Relaxed point defects in As4La2Au2Tb (P4/nmm)

Each is one defect in a periodic cell, named by the atoms that it adds and removes. Nearby atoms may have rearranged, and its site needn't be the most stable one. Unless it was free, the lattice is the bulk crystal's, which may come from another functional.

One Tb vacancy (As40Au20La20Tb9), relaxed in r2SCAN:
89
Lattice="8.5089 -4.2544 0 12.7633 4.2544 0 17.0178 -8.5089 23.6954" pbc="T T T"
As 5.318 -1.064 0.003
As 11.7 1.064 0.003
As 7.762 -3.199 0.169
As 11.383 -3.183 0.169
As 9.564 -1.38 0.169
As 13.835 3.507 0.169
La 13.814 -3.169 2.18
La 18.094 1.042 2.18
La 9.551 1.051 2.18
La 13.849 1.077 2.18
La 9.573 -3.191 2.787
As 3.189 -1.137 3.368
As 11.773 -1.065 3.368
As 15.954 -1.064 3.361
As 20.135 -1.062 3.368
As 7.447 -0.99 3.368
Au 13.827 -5.318 4.841
Au 20.209 -3.191 4.841
Au 7.042 -3.314 5.046
Au 12.103 -3.067 5.046
Au 22.459 -1.467 5.046
Au 9.449 -0.66 5.046
Au 15.543 -3.095 5.068
Au 17.986 -1.474 5.068
Au 13.922 -0.653 5.068
Au 16.365 0.968 5.068
As 9.573 -3.191 6.414
As 13.862 -3.228 7.277
As 18.118 -3.156 7.277
As 22.299 -3.226 7.277
As 18.046 1.1 7.277
La 15.986 -5.358 7.507
La 11.668 -5.278 7.507
La 11.659 -1.096 7.507
La 20.249 -1.032 7.507
La 15.954 -1.064 7.584
As 11.774 -5.395 10.402
As 15.88 -5.241 10.402
As 20.285 -5.244 10.402
Tb 13.791 -3.177 10.436
Tb 18.067 -3.226 10.436
Tb 22.35 -3.155 10.436
Tb 26.626 -3.205 10.436
As 20.132 -1.138 10.402
As 15.954 -1.064 10.492
As 18.081 -7.445 13.229
Tb 11.675 -5.287 13.209
Tb 15.979 -5.349 13.209
Tb 20.177 -5.343 13.209
Tb 28.749 -5.293 13.209
As 22.327 -7.451 13.286
Tb 24.463 -5.318 13.337
As 18.087 -3.2 13.286
As 22.33 -3.182 13.286
As 26.599 -3.185 13.286
La 18.081 -7.445 16.128
La 22.357 -7.447 16.236
La 26.592 -7.424 16.236
La 22.334 -3.212 16.236
La 26.569 -3.189 16.236
As 24.463 -5.318 16.415
As 20.212 -9.564 16.453
As 15.951 -5.327 16.453
As 20.2 -5.315 16.453
As 28.726 -5.321 16.453
Au 20.076 -7.929 18.663
Au 24.601 -7.898 18.664
Au 16.087 -6.961 18.663
Au 32.835 -6.992 18.664
Au 18.565 -5.451 18.663
Au 21.883 -5.456 18.664
Au 27.043 -5.181 18.664
Au 30.361 -5.185 18.663
Au 22.336 -9.573 18.925
Au 28.718 -7.445 18.925
As 26.552 -7.483 20.293
As 35.137 -7.483 20.293
As 22.298 -7.407 20.293
As 30.883 -7.408 20.293
As 18.081 -7.445 20.397
La 24.463 -5.318 20.974
La 20.183 -9.583 21.569
La 24.489 -9.562 21.569
La 28.728 -9.598 21.569
La 28.707 -5.293 21.569
As 31.163 -9.582 23.558
As 34.781 -9.563 23.558
As 32.963 -7.763 23.558
As 24.472 -7.127 23.558
